Relaxed point defects in La4Ti3O12 (R-3)

Each is one defect in a periodic cell, named by the atoms that it adds and removes. Nearby atoms may have rearranged, and its site needn't be the most stable one. Unless it was free, the lattice is the bulk crystal's, which may come from another functional.

One O vacancy (La16O47Ti12, charge +2), loosely relaxed in r2SCAN:
75
Lattice="-5.5623 -3.2114 8.7376 0 6.4228 8.7376 -5.5623 3.2114 -8.7376" pbc="T T T"
La -5.532 3.24 -5.182
O -4.393 2.04 -3.243
O -7.099 2.791 -3.235
O -5.05 4.788 -3.155
Ti -2.776 1.54 -2.421
Ti -8.334 1.63 -2.419
Ti -5.38 6.379 -2.244
O -7.112 5.674 -1.621
La -5.572 3.202 -1.277
O -9.599 0.614 -1.102
O -3.985 0.567 -1.072
O -6.817 1.135 -1.108
O -1.263 1.16 -1.063
O -8.694 3.296 -1.138
O -3.141 3.28 -1.118
O -4.178 5.988 -0.932
Ti -5.565 0.036 -0.036
O -6.928 3.903 0.822
O -5.229 1.632 1.028
La -8.396 1.649 1.163
La -2.766 1.598 1.151
O -4.197 4.343 1.186
La -5.56 6.425 1.268
Ti -5.546 3.227 2.309
O -8.709 0.046 3.135
O -3.145 0.043 3.125
O -6.866 2.153 3.076
O -4.011 2.658 3.163
O -5.912 4.855 3.194
O -4.009 6.908 3.158
O -6.734 7.552 3.194
O -9.565 2.682 3.253
La -5.566 0.028 3.409
O -1.289 2.193 3.379
La -2.863 4.834 3.384
La -8.351 4.786 3.554
La -2.907 1.539 5.171
La -8.229 1.573 5.168
La -5.551 6.37 5.197
O -4.341 -1.024 5.456
O -7.098 -0.533 5.496
O -5.3 1.569 5.482
O -7.123 3.767 5.479
O -4.11 4.153 5.52
O -9.891 4.354 5.526
O -2.383 6.311 5.522
O -7.976 6.414 5.517
Ti -5.55 3.221 6.328
O -0.42 4.943 7.441
La -5.593 0.007 7.467
O -6.924 2.171 7.537
La -8.298 4.874 7.528
O -5.847 4.942 7.488
La -2.841 4.799 7.624
O -4.242 2.667 7.789
Ti -8.288 1.576 8.735
Ti -2.848 1.627 8.719
Ti -0.025 6.421 8.692
O -2.428 3.272 9.703
O -9.905 5.325 9.701
O -7.137 5.932 9.737
O -1.575 5.871 9.74
O -7.032 0.559 9.762
O -7.974 3.23 9.793
O -4.386 5.335 9.785
O -5.308 -1.636 9.909
O -4.165 1.073 9.945
La -5.557 3.177 9.977
Ti -8.324 4.833 11.058
Ti -2.762 4.811 11.094
Ti -5.586 -0.027 11.196
O -3.991 3.649 11.893
O -6.725 4.372 11.895
O -6.011 1.631 12.013
La -5.539 3.283 13.94

One La vacancy (La15O48Ti12, charge -4, atomic moments summing to 0.9 μB), loosely relaxed in r2SCAN:
75
Lattice="-5.5623 -3.2114 8.7376 0 6.4228 8.7376 -5.5623 3.2114 -8.7376" pbc="T T T"
Ti -5.565 3.211 -8.676
O -4.25 2.277 -3.137
O -7.038 2.545 -3.135
O -5.409 4.825 -3.12
Ti -8.368 1.534 -2.318
Ti -2.712 1.617 -2.316
Ti -5.619 6.483 -2.321
La -5.571 3.213 -1.164
O -9.546 0.502 -1.075
O -4.033 0.53 -1.115
O -8.666 3.236 -1.119
O -4.004 5.91 -1.091
O -5.926 8.059 -1.103
O -6.844 1.107 -0.978
O -1.248 1.137 -1.045
O -3.118 3.201 -1.003
O -6.76 5.387 -0.97
O -5.203 1.603 1.07
O -7.14 3.681 1.055
O -4.361 4.333 1.065
La -8.367 1.565 1.212
La -2.748 1.585 1.203
La -5.576 6.483 1.215
Ti -5.565 3.212 2.344
O -8.555 0.045 3.158
O -3.217 0.042 3.186
O -6.79 2.087 3.189
O -1.338 2.21 3.156
O -3.98 2.718 3.186
O -9.496 2.761 3.188
O -5.94 4.837 3.178
O -3.992 6.826 3.189
O -6.805 7.402 3.162
La -5.614 0.052 3.573
La -8.278 4.823 3.566
La -2.815 4.758 3.566
La -2.471 1.394 5.05
La -5.541 6.817 5.046
La -8.683 1.423 5.057
O -4.377 -1.149 5.52
O -5.016 1.588 5.526
O -7.238 3.552 5.521
O -9.927 4.353 5.519
O -4.426 4.49 5.516
O -2.378 6.42 5.533
O -7.078 -0.39 5.573
O -1.681 3.699 5.571
O -7.93 6.328 5.57
Ti -5.563 3.212 6.26
La -5.541 0.033 7.524
La -8.319 4.779 7.521
La -2.839 4.831 7.523
O -6.756 2.13 7.679
O -4.026 2.73 7.683
O -5.904 4.791 7.667
Ti -8.313 1.616 8.727
Ti -2.808 1.632 8.728
Ti -5.575 6.39 8.724
O -9.798 5.282 9.74
O -1.655 5.829 9.738
O -5.233 -1.533 9.768
O -7.101 0.524 9.782
O -4.352 1.097 9.802
O -7.989 3.184 9.825
O -2.496 3.189 9.832
O -4.342 5.312 9.802
O -7.095 5.86 9.811
La -5.562 3.215 9.958
Ti -5.574 -0.036 11.108
Ti -8.366 4.843 11.102
Ti -2.756 4.827 11.104
O -5.967 1.639 11.94
O -4.011 3.642 11.952
O -6.716 4.335 11.955
La -5.56 3.211 13.9

One Ti vacancy (La16O48Ti11, charge -4), loosely relaxed in r2SCAN:
75
Lattice="-5.5623 -3.2114 8.7376 0 6.4228 8.7376 -5.5623 3.2114 -8.7376" pbc="T T T"
La -5.564 3.211 -5.092
O -4.456 2.043 -3.183
O -7.122 2.839 -3.186
O -5.098 4.752 -3.18
Ti -8.382 1.59 -2.393
Ti -2.741 1.582 -2.395
Ti -5.555 6.47 -2.393
O -6.704 1.092 -1.154
La -5.56 3.214 -1.21
O -3.149 3.296 -1.171
O -4.034 0.423 -1.129
O -9.367 0.702 -1.061
O -1.482 1.181 -1.06
O -6.824 5.269 -1.148
O -5.835 7.773 -1.069
Ti -5.561 0.001 -0.002
Ti -8.341 4.817 -0.001
O -5.141 1.614 1.039
O -7.151 3.633 1.029
O -4.399 4.364 1.023
La -2.635 1.483 1.147
O -1.657 3.697 1.124
O -7.944 6.334 1.143
La -5.53 6.607 1.142
La -8.516 1.541 1.152
Ti -5.56 3.21 2.317
O -3.151 0.029 3.232
O -6.78 2.076 3.179
O -9.521 2.716 3.234
O -3.968 2.725 3.178
O -5.936 4.834 3.173
O -4.014 6.893 3.24
O -8.749 0.044 3.26
O -1.225 2.039 3.268
O -6.713 7.554 3.264
La -5.564 0.037 3.447
La -8.308 4.798 3.447
La -2.813 4.799 3.448
La -8.304 1.622 5.285
La -2.814 1.627 5.286
La -5.56 6.382 5.286
O -4.408 -1.128 5.469
O -7.109 -0.47 5.493
O -1.599 3.706 5.5
O -9.896 4.385 5.466
O -7.97 6.395 5.501
O -2.375 6.378 5.473
O -5.186 1.59 5.559
O -7.153 3.699 5.555
O -4.341 4.346 5.554
Ti -5.562 3.213 6.417
La -5.594 -0.184 7.589
O -3.179 0.088 7.593
O -9.464 2.727 7.611
La -8.485 4.94 7.585
La -2.607 4.88 7.58
O -6.725 2.06 7.709
O -3.971 2.787 7.704
O -5.979 4.81 7.693
Ti -8.342 1.606 8.736
O -5.287 -1.349 9.802
O -9.637 5.24 9.792
O -1.756 5.719 9.793
O -4.297 1.154 9.882
O -7.972 3.125 9.906
La -5.561 3.209 9.945
O -4.419 5.331 9.889
O -7.086 6 9.864
Ti -5.566 -0.047 11.127
Ti -8.381 4.84 11.13
Ti -2.74 4.834 11.128
O -6.02 1.672 11.916
O -4.002 3.586 11.922
O -6.667 4.377 11.918
La -5.559 3.216 13.833

One interstitial O atom (La16O49Ti12, charge -2), loosely relaxed in r2SCAN:
77
Lattice="-5.5623 -3.2114 8.7376 0 6.4228 8.7376 -5.5623 3.2114 -8.7376" pbc="T T T"
La -5.463 3.138 -5.115
O -4.382 2.051 -3.151
O -7.094 2.722 -3.246
O -5.154 4.76 -3.175
Ti -8.297 1.599 -2.383
Ti -2.735 1.555 -2.39
Ti -5.519 6.438 -2.338
O -1.081 0.817 -1.431
O -8.6 3.345 -1.261
La -5.518 3.219 -1.181
O -6.749 1.108 -1.095
O -6.762 5.362 -1.056
O -3.963 5.875 -1.12
O -3.907 0.528 -1.02
O -3.014 3.175 -1.036
O -5.801 7.959 -1.042
O -9.51 0.701 -0.915
Ti -8.343 4.79 -0.026
O -4.466 4.306 0.976
O -5.283 1.628 1.059
O -7.172 3.745 1.093
La -2.832 1.654 1.245
La -5.586 6.455 1.157
La -8.18 1.551 1.271
O -1.825 3.996 1.399
O -10.34 1.052 1.743
Ti -5.538 3.256 2.384
O -3.21 0.041 3.191
O -6.722 2.045 3.222
O -1.213 2.036 3.235
O -9.417 2.74 3.236
O -3.928 2.791 3.179
O -5.984 4.854 3.211
O -4.022 6.843 3.157
O -6.742 7.537 3.191
O -8.524 -0.085 3.265
La -5.622 -0.101 3.49
La -8.421 4.815 3.507
La -2.624 4.806 3.528
La -8.302 1.642 5.214
La -2.74 1.594 5.188
La -5.539 6.339 5.195
O -2.523 6.372 5.444
O -4.363 -1.181 5.5
O -7.102 -0.466 5.501
O -5.13 1.595 5.479
O -7.144 3.686 5.545
O -1.558 3.732 5.538
O -4.305 4.321 5.518
O -9.846 4.345 5.558
O -7.978 6.373 5.561
Ti -5.518 3.204 6.358
La -5.509 -0.036 7.361
La -8.385 4.838 7.595
La -2.673 4.837 7.555
O -5.898 4.891 7.579
O -6.745 2.068 7.668
O -4.014 2.755 7.684
Ti -8.312 1.603 8.74
Ti -5.513 6.396 8.72
Ti -5.541 -2.991 8.886
O -6.225 -1.097 9.247
O -4.362 0.935 9.677
O -7.96 3.307 9.678
O -9.786 5.21 9.724
O -2.498 3.189 9.836
O -4.312 5.303 9.783
O -1.543 5.911 9.774
O -6.986 5.881 9.864
La -5.538 3.117 9.958
Ti -5.519 -0.211 10.985
Ti -8.35 4.747 11.074
Ti -2.778 4.828 11.115
O -5.713 1.534 11.905
O -6.733 4.143 11.921
O -4.011 3.722 11.952
La -5.57 3.157 13.978

One interstitial O atom (La16O49Ti12, charge -1, atomic moments summing to 0.9 μB), loosely relaxed in r2SCAN:
77
Lattice="-5.5623 -3.2114 8.7376 0 6.4228 8.7376 -5.5623 3.2114 -8.7376" pbc="T T T"
La -5.548 3.133 -5.055
O -7.124 2.78 -3.181
O -5.146 4.771 -3.196
O -4.39 2.079 -3.137
Ti -8.317 1.595 -2.379
Ti -2.737 1.564 -2.389
Ti -5.52 6.426 -2.37
O -1.121 0.881 -1.369
La -5.507 3.234 -1.176
O -3.946 0.494 -1.065
O -6.744 1.112 -1.088
O -8.644 3.249 -1.112
O -6.783 5.345 -1.091
O -3.982 5.851 -1.114
O -5.812 7.996 -1.09
O -9.516 0.62 -0.986
O -2.981 3.133 -1.001
Ti -11.089 0.057 0.044
O -4.431 4.301 1.006
O -5.244 1.633 1.052
O -7.141 3.78 1.113
La -8.207 1.603 1.192
La -2.753 1.635 1.239
La -5.581 6.425 1.167
O -1.795 3.918 1.37
O -10.358 0.791 1.636
Ti -5.527 3.236 2.382
O -8.616 -0.041 3.238
O -3.149 0.04 3.196
O -6.751 2.044 3.187
O -1.172 2.038 3.248
O -9.47 2.745 3.178
O -3.918 2.751 3.179
O -5.921 4.843 3.231
O -4.041 6.901 3.17
O -6.762 7.504 3.214
La -5.574 -0.069 3.471
La -8.35 4.849 3.505
La -2.724 4.851 3.48
La -8.306 1.628 5.165
La -2.759 1.647 5.204
La -5.513 6.354 5.24
O -2.51 6.38 5.433
O -4.372 -1.16 5.508
O -7.115 -0.461 5.488
O -5.157 1.583 5.479
O -7.138 3.687 5.524
O -1.561 3.738 5.524
O -9.844 4.334 5.522
O -4.302 4.313 5.522
O -7.943 6.383 5.558
Ti -5.536 3.198 6.353
La -5.541 -0.031 7.378
La -2.697 4.82 7.541
O -3.996 2.711 7.645
La -8.363 4.801 7.568
O -5.882 4.85 7.615
O -6.75 2.079 7.667
Ti -2.797 1.596 8.725
Ti -5.518 6.418 8.721
Ti -8.304 1.601 8.75
O -5.93 -1.141 9.407
O -9.754 5.1 9.62
O -7.957 3.239 9.746
O -1.56 5.876 9.74
O -4.347 1.083 9.79
O -2.48 3.225 9.803
O -4.336 5.339 9.824
O -7.033 5.915 9.842
La -5.543 3.194 9.937
Ti -5.547 -0.024 11.115
Ti -8.353 4.795 11.076
Ti -2.767 4.823 11.106
O -4.004 3.698 11.942
O -6.733 4.237 11.914
O -5.836 1.611 11.963
La -5.59 3.162 13.969

One interstitial La atom (La17O48Ti12, charge +3), loosely relaxed in r2SCAN:
77
Lattice="-5.5623 -3.2114 8.7376 0 6.4228 8.7376 -5.5623 3.2114 -8.7376" pbc="T T T"
La -5.567 3.208 -5.384
O -4.268 2.238 -3.365
O -7.051 2.574 -3.364
O -5.37 4.818 -3.371
Ti -8.365 1.605 -2.424
Ti -2.767 1.591 -2.429
Ti -5.556 6.436 -2.428
La -5.559 3.212 -1.704
O -4.167 0.495 -1.308
O -8.615 3.361 -1.317
O -3.919 5.769 -1.303
O -9.593 0.625 -1.119
O -1.298 1.01 -1.131
O -5.779 8.003 -1.133
O -6.784 1.288 -0.813
O -3.269 3.113 -0.83
O -6.63 5.247 -0.842
La -8.5 1.44 1.172
La -2.56 1.548 1.172
La -5.618 6.637 1.17
O -4.891 1.101 1.308
O -7.717 3.678 1.29
O -4.075 4.829 1.303
La -5.567 3.203 1.355
O -8.692 0.044 3.138
O -3.101 0.018 3.122
O -1.261 2.096 3.142
O -9.548 2.682 3.115
O -4.028 6.928 3.122
O -6.74 7.496 3.137
O -6.697 2.04 3.239
O -3.982 2.807 3.238
O -6.007 4.773 3.234
La -5.559 -0.086 3.43
La -8.418 4.858 3.417
La -2.707 4.859 3.425
Ti -5.559 3.209 4.218
La -8.426 1.575 5.083
La -2.715 1.555 5.098
La -5.541 6.509 5.086
O -4.364 -1.099 5.468
O -5.127 1.71 5.469
O -7.075 3.584 5.467
O -9.882 4.311 5.464
O -4.479 4.337 5.461
O -2.438 6.403 5.468
O -7.119 -0.403 5.605
O -1.651 3.675 5.607
O -7.911 6.366 5.617
Ti -5.565 3.212 6.778
La -5.504 -0.058 7.479
La -8.43 4.785 7.481
La -2.76 4.9 7.476
O -6.71 2.059 7.682
O -3.984 2.801 7.674
O -5.993 4.786 7.675
Ti -8.344 1.613 8.711
Ti -2.795 1.599 8.709
Ti -5.549 6.416 8.714
O -4.576 1.038 9.593
O -7.944 3.437 9.604
O -4.175 5.146 9.6
O -1.468 5.775 9.746
O -5.391 -1.629 9.759
O -9.835 5.471 9.752
O -7.195 0.62 9.901
O -2.502 3.079 9.909
O -6.983 5.916 9.907
La -5.569 3.209 9.975
Ti -5.558 0.045 11.049
Ti -8.307 4.788 11.053
Ti -2.82 4.794 11.051
O -5.828 1.642 11.961
O -4.069 3.763 11.963
O -6.786 4.229 11.965
La -5.564 3.201 13.903
Ti -5.563 3.208 17.383

One interstitial La atom (La17O48Ti12, charge +2, atomic moments summing to 0.9 μB), loosely relaxed in r2SCAN:
77
Lattice="-5.5623 -3.2114 8.7376 0 6.4228 8.7376 -5.5623 3.2114 -8.7376" pbc="T T T"
La -5.568 3.213 -5.381
O -4.268 2.254 -3.351
O -5.382 4.809 -3.355
O -7.035 2.566 -3.347
Ti -8.36 1.599 -2.42
Ti -2.765 1.597 -2.426
Ti -5.562 6.435 -2.424
La -5.557 3.212 -1.653
O -4.156 0.511 -1.3
O -8.608 3.345 -1.306
O -3.935 5.775 -1.298
O -9.588 0.609 -1.122
O -1.288 1.021 -1.134
O -5.797 8.005 -1.133
O -3.244 3.115 -0.857
O -6.638 5.26 -0.858
O -6.793 1.273 -0.833
La -8.5 1.45 1.17
La -2.569 1.546 1.17
La -5.612 6.627 1.169
O -4.893 1.101 1.294
O -7.719 3.682 1.285
O -4.075 4.828 1.287
La -5.567 3.205 1.464
O -8.712 0.039 3.133
O -3.097 0.013 3.124
O -1.25 2.082 3.137
O -9.558 2.68 3.12
O -4.025 6.934 3.123
O -6.734 7.515 3.133
O -6.72 2.01 3.273
O -3.951 2.803 3.271
O -6.02 4.808 3.269
La -5.556 -0.076 3.43
La -8.408 4.846 3.425
La -2.722 4.854 3.425
Ti -5.562 3.208 4.312
La -8.426 1.572 5.087
La -2.709 1.551 5.096
La -5.543 6.51 5.09
O -4.357 -1.118 5.466
O -5.102 1.637 5.478
O -7.153 3.6 5.475
O -9.907 4.322 5.463
O -4.429 4.39 5.472
O -2.424 6.416 5.465
O -7.114 -0.411 5.587
O -1.651 3.678 5.595
O -7.913 6.367 5.602
Ti -5.562 3.211 6.693
La -5.5 -0.04 7.466
La -8.41 4.775 7.466
La -2.78 4.893 7.466
O -6.729 2.045 7.671
O -3.97 2.791 7.678
O -5.992 4.804 7.673
Ti -8.328 1.614 8.695
Ti -2.798 1.611 8.694
Ti -5.558 6.405 8.697
O -4.58 1.035 9.595
O -7.942 3.439 9.6
O -4.171 5.146 9.598
O -9.84 5.462 9.747
O -1.471 5.783 9.742
O -5.382 -1.628 9.752
O -7.203 0.609 9.903
O -2.486 3.081 9.911
La -5.564 3.212 9.926
O -6.991 5.931 9.909
Ti -5.562 0.048 11.045
Ti -8.303 4.792 11.047
Ti -2.82 4.79 11.046
O -5.84 1.645 11.949
O -4.066 3.753 11.952
O -6.78 4.234 11.951
La -5.565 3.204 13.888
Ti -5.562 3.208 17.379

One interstitial Ti atom (La16O48Ti13, charge +3, atomic moments summing to 0.9 μB), loosely relaxed in r2SCAN:
77
Lattice="-5.5623 -3.2114 8.7376 0 6.4228 8.7376 -5.5623 3.2114 -8.7376" pbc="T T T"
La -5.566 3.214 -5.255
O -4.319 2.216 -3.249
O -7.043 2.629 -3.243
O -5.322 4.786 -3.239
Ti -8.333 1.585 -2.389
Ti -2.769 1.632 -2.391
Ti -5.587 6.425 -2.386
La -5.562 3.211 -1.304
O -4.136 0.488 -1.229
O -8.645 3.352 -1.241
O -3.918 5.831 -1.216
O -9.615 0.611 -1.073
O -1.285 1.018 -1.067
O -5.799 8.033 -1.086
O -6.87 1.086 -0.997
O -3.071 3.165 -1.023
O -6.757 5.408 -1.001
Ti -5.563 0.001 0
Ti -0.001 0.001 0
Ti -2.781 4.818 0
O -5.125 1.63 0.994
O -7.145 3.609 0.979
O -4.419 4.371 0.983
La -8.393 1.511 1.219
La -2.677 1.603 1.217
La -5.614 6.511 1.214
Ti -5.562 3.211 1.933
O -8.709 0.027 3.205
O -3.141 0.066 3.186
O -6.677 2.052 3.221
O -1.237 2.087 3.211
O -9.496 2.689 3.187
O -4.004 2.827 3.216
O -6.011 4.751 3.211
O -4.052 6.88 3.191
O -6.749 7.523 3.208
La -5.577 -0.122 3.522
La -8.444 4.888 3.519
La -2.668 4.867 3.522
Ti -5.564 3.211 4.369
La -2.681 1.536 5.218
La -8.455 1.553 5.216
La -5.55 6.547 5.213
O -4.377 -1.1 5.529
O -7.073 -0.458 5.545
O -5.114 1.672 5.526
O -7.122 3.597 5.521
O -9.889 4.338 5.526
O -4.45 4.371 5.517
O -2.42 6.396 5.533
O -1.63 3.735 5.551
O -7.985 6.357 5.552
Ti -5.564 3.214 6.804
La -5.513 -0.087 7.522
La -8.449 4.819 7.522
La -2.731 4.911 7.52
O -6.001 4.794 7.745
O -6.708 2.052 7.753
O -3.982 2.814 7.758
Ti -2.782 1.606 8.738
O -4.369 1.016 9.738
O -4.256 5.338 9.737
O -5.326 -1.611 9.824
O -8.055 3.259 9.759
O -9.84 5.405 9.804
O -1.511 5.813 9.811
O -7.208 0.592 9.952
O -2.482 3.073 9.976
La -5.564 3.213 10.04
O -6.988 5.936 9.97
Ti -5.538 -0.002 11.123
Ti -8.357 4.792 11.128
Ti -2.793 4.838 11.126
O -5.802 1.637 11.976
O -4.082 3.795 11.981
O -6.807 4.207 11.986
La -5.563 3.211 13.992

O in place of one La atom (La15O49Ti12, charge +1), loosely relaxed in r2SCAN:
76
Lattice="-5.5623 -3.2114 8.7376 0 6.4228 8.7376 -5.5623 3.2114 -8.7376" pbc="T T T"
O -5.106 3.219 -5.299
O -5.687 4.418 -4.868
O -5.249 4.732 -3.479
O -7.06 2.612 -3.07
O -4.27 2.217 -3.009
Ti -2.697 1.6 -2.363
Ti -5.611 6.538 -2.387
Ti -8.362 1.566 -2.309
O -4.063 5.677 -1.342
La -5.509 3.189 -1.153
O -6.826 5.268 -1.18
O -5.925 7.935 -1.156
O -9.647 0.549 -1.061
O -1.207 1.042 -1.106
O -8.715 3.22 -1.055
O -4.046 0.485 -1.034
O -6.878 1.066 -0.957
O -2.967 3.116 -0.937
Ti -5.6 0.005 -0.001
Ti -2.768 4.732 0.032
Ti -0.015 0.051 0.107
O -5.23 1.7 1.028
O -4.406 4.352 1.033
La -2.819 1.533 1.121
O -7.191 3.82 1.128
La -8.355 1.672 1.173
La -5.629 6.446 1.223
O -7.159 -0.371 1.307
O -1.72 3.712 1.339
Ti -5.52 3.181 2.391
O -9.386 2.935 3.119
O -6.876 7.273 3.147
O -3.048 0.102 3.196
O -9.216 0.159 3.186
O -6.789 1.992 3.176
O -3.878 2.681 3.179
O -5.824 4.794 3.233
O -4.063 6.908 3.162
La -5.514 -0.028 3.444
La -2.852 4.827 3.563
La -8.204 4.956 3.585
La -5.566 6.824 5.063
La -8.333 1.619 5.19
La -2.764 1.384 5.257
O -1.635 3.541 5.369
O -4.339 -1.041 5.513
O -7.095 -0.459 5.466
O -5.2 1.62 5.499
O -9.947 4.388 5.486
O -2.4 6.382 5.527
O -7.23 3.669 5.574
O -4.432 4.509 5.583
O -7.987 6.371 5.599
Ti -5.546 3.262 6.332
La -5.565 0.013 7.462
La -8.408 4.775 7.493
La -2.828 4.822 7.502
O -4.032 2.705 7.594
O -6.811 2.076 7.736
O -5.974 4.777 7.824
Ti -2.747 1.65 8.677
O -4.493 1.118 9.706
O -2.572 3.237 9.724
O -8.093 3.298 9.747
O -9.87 5.287 9.661
O -1.622 5.796 9.697
O -5.402 -1.536 9.855
La -5.57 3.299 9.938
O -4.412 5.441 9.932
Ti -5.377 0.168 11
Ti -8.418 4.765 11.009
Ti -2.753 4.87 11.127
O -4.061 3.755 11.938
O -6.864 4.317 11.933
O -5.935 1.64 11.951
La -5.55 3.277 13.905

O in place of one La atom (La15O49Ti12, charge -1), loosely relaxed in r2SCAN:
76
Lattice="-5.5623 -3.2114 8.7376 0 6.4228 8.7376 -5.5623 3.2114 -8.7376" pbc="T T T"
Ti -5.552 3.252 -8.616
O -5.986 4.291 -4.72
O -5.41 4.819 -3.48
O -4.216 2.345 -3.087
O -7.046 2.57 -3.038
Ti -8.351 1.523 -2.293
Ti -2.708 1.611 -2.329
Ti -5.642 6.543 -2.309
O -4.034 5.6 -1.374
O -9.606 0.436 -1.094
O -4.087 0.506 -1.149
O -1.171 0.955 -1.136
La -5.501 3.167 -1.119
O -6.807 5.211 -1.149
O -8.721 3.173 -1.045
O -5.883 7.848 -0.98
O -6.86 1.072 -0.929
O -2.948 3.035 -0.881
Ti -2.761 4.763 0.01
O -4.439 4.31 0.996
O -5.199 1.595 1.079
O -7.182 3.728 1.11
La -8.333 1.57 1.221
La -2.77 1.573 1.242
O -1.687 3.761 1.33
La -5.571 6.472 1.268
Ti -5.529 3.214 2.371
O -8.527 0.054 3.182
O -3.181 0.052 3.215
O -6.758 2.072 3.195
O -3.906 2.727 3.187
O -9.439 2.834 3.155
O -5.872 4.825 3.217
O -4.016 6.867 3.189
O -6.84 7.336 3.171
O -1.141 2.124 3.326
La -5.609 -0.001 3.494
La -2.804 4.811 3.579
La -8.223 4.902 3.614
La -8.507 1.486 5.071
La -5.519 6.845 5.076
La -2.717 1.394 5.244
O -4.327 -1.103 5.529
O -7.045 -0.483 5.546
O -5.135 1.576 5.501
O -4.437 4.482 5.531
O -2.434 6.412 5.511
O -7.257 3.572 5.566
O -1.677 3.706 5.571
O -9.972 4.407 5.559
O -7.904 6.33 5.602
Ti -5.556 3.237 6.289
La -5.555 -0.015 7.496
La -8.363 4.727 7.513
La -2.842 4.832 7.532
O -3.982 2.683 7.581
O -6.767 2.047 7.743
O -5.92 4.734 7.723
Ti -2.759 1.618 8.704
Ti -5.582 6.39 8.723
O -5.292 -1.523 9.744
O -4.458 1.134 9.738
O -8.144 3.218 9.701
O -2.489 3.198 9.749
O -9.83 5.362 9.78
O -4.309 5.355 9.803
O -7.069 5.846 9.848
O -1.584 5.848 9.763
La -5.607 3.289 9.929
Ti -5.426 0.151 11.05
Ti -2.761 4.849 11.139
Ti -8.391 4.868 11.127
O -4.023 3.7 11.932
O -6.776 4.255 11.916
O -5.886 1.655 11.987
La -5.575 3.287 13.925

O in place of one La atom (La15O49Ti12, charge -3), loosely relaxed in r2SCAN:
76
Lattice="-5.5623 -3.2114 8.7376 0 6.4228 8.7376 -5.5623 3.2114 -8.7376" pbc="T T T"
Ti -5.562 3.216 -8.619
O -6.245 3.984 -5.319
O -4.214 2.304 -3.132
O -6.985 2.449 -3.062
O -5.398 4.817 -2.958
Ti -8.369 1.509 -2.291
Ti -2.698 1.637 -2.314
Ti -5.61 6.515 -2.293
O -9.594 0.466 -1.089
O -4.075 0.544 -1.129
O -8.637 3.237 -1.106
La -5.564 3.198 -1.1
O -5.916 8.086 -1.11
O -1.252 1.13 -1.016
O -3.104 3.188 -0.964
O -4.006 5.949 -1.015
O -6.882 1.067 -0.907
O -6.782 5.425 -0.916
O -4.43 4.31 1.036
O -5.217 1.575 1.094
O -7.173 3.689 1.096
La -8.317 1.548 1.215
La -2.765 1.556 1.185
La -5.59 6.463 1.238
Ti -5.533 3.214 2.364
O -8.488 0.049 3.147
O -1.237 2.106 3.074
O -9.474 2.801 3.146
O -3.297 0.011 3.155
O -6.781 2.119 3.212
O -3.925 2.723 3.171
O -5.877 4.838 3.207
O -4.002 6.868 3.216
O -6.843 7.354 3.19
La -5.631 0.089 3.625
La -8.206 4.834 3.603
La -2.826 4.783 3.579
La -2.348 1.301 5.013
La -8.766 1.407 5.011
La -5.531 6.837 5.08
O -4.353 -1.146 5.542
O -5.029 1.581 5.542
O -9.918 4.323 5.517
O -4.416 4.493 5.526
O -7.077 -0.392 5.597
O -7.237 3.534 5.56
O -1.655 3.686 5.55
O -7.938 6.312 5.596
O -2.367 6.428 5.553
Ti -5.545 3.211 6.266
La -5.515 0.045 7.51
La -8.312 4.76 7.537
La -2.835 4.83 7.508
O -4.024 2.743 7.701
O -5.905 4.786 7.666
O -6.752 2.12 7.763
Ti -8.322 1.611 8.75
Ti -2.778 1.648 8.715
Ti -5.57 6.366 8.726
O -5.197 -1.508 9.685
O -4.447 1.102 9.733
O -4.305 5.3 9.745
O -1.616 5.785 9.705
O -9.843 5.321 9.754
O -7.078 5.789 9.812
O -7.207 0.517 9.924
O -2.523 3.138 9.893
O -8.017 3.172 9.889
La -5.574 3.255 9.933
Ti -5.467 0.08 11.007
Ti -8.331 4.814 11.144
Ti -2.778 4.803 11.138
O -5.941 1.619 11.948
O -4.031 3.656 11.966
O -6.736 4.314 11.994
La -5.535 3.198 13.925

O in place of one La atom (La15O49Ti12, charge -5), loosely relaxed in r2SCAN:
76
Lattice="-5.5623 -3.2114 8.7376 0 6.4228 8.7376 -5.5623 3.2114 -8.7376" pbc="T T T"
O -6.835 2.511 -5.128
O -5.37 4.839 -3.166
O -4.153 2.395 -3.125
O -6.943 2.559 -2.676
Ti -5.663 6.481 -2.352
Ti -2.699 1.605 -2.308
Ti -8.396 1.542 -2.158
O -4.134 0.597 -1.163
O -4.009 5.87 -1.113
O -1.293 1.144 -0.963
La -5.457 3.225 -1.044
O -3.051 3.198 -0.968
O -6.764 5.25 -0.995
O -5.978 7.911 -0.988
O -7.094 0.877 -0.776
O -8.737 3.074 -0.813
Ti -11.102 0.045 0.096
O -5.237 1.722 0.983
O -4.284 4.354 1.08
La -5.557 6.425 1.068
La -2.755 1.664 1.164
La -8.285 1.645 1.321
O -7.114 3.916 1.253
Ti -5.488 3.248 2.41
O -6.946 6.69 2.872
O -3.45 0.184 3.003
O -1.273 2.202 3.02
O -4.017 6.91 3.091
O -8.574 0.043 3.214
O -6.779 2.118 3.204
O -3.888 2.712 3.167
O -9.5 2.764 3.239
O -5.633 4.721 3.411
La -5.641 0.069 3.575
La -8.163 4.813 3.594
La -2.945 4.799 3.745
La -2.251 1.162 4.817
La -5.714 7.249 4.762
La -8.643 1.461 5.122
O -4.21 -0.976 5.533
O -5.13 1.614 5.464
O -7.268 3.629 5.536
O -7.004 -0.482 5.603
O -1.711 3.622 5.571
O -9.976 4.405 5.556
O -7.927 6.441 5.556
O -2.32 6.409 5.586
O -4.358 4.456 5.668
Ti -5.56 3.193 6.26
O -9.809 6.807 7.415
La -5.535 0.089 7.531
La -8.325 4.786 7.466
O -6.828 2.113 7.557
La -2.882 4.817 7.558
O -4.141 2.577 7.674
O -5.946 4.74 7.792
Ti -8.242 1.668 8.736
Ti -5.57 6.375 8.732
Ti -2.813 1.68 8.75
O -2.574 3.368 9.544
O -5.125 -1.546 9.686
O -6.972 0.602 9.719
O -7.939 3.295 9.72
O -9.73 5.39 9.65
O -4.26 5.389 9.712
O -1.572 5.885 9.744
O -4.288 1.205 9.962
La -5.477 3.3 10.011
O -6.911 5.931 10.072
Ti -5.533 0.089 11.142
Ti -8.315 4.872 11.118
Ti -2.573 4.954 11.193
O -3.999 3.782 11.936
O -5.997 1.661 12.003
O -6.78 4.273 12.011
La -5.469 3.297 13.872
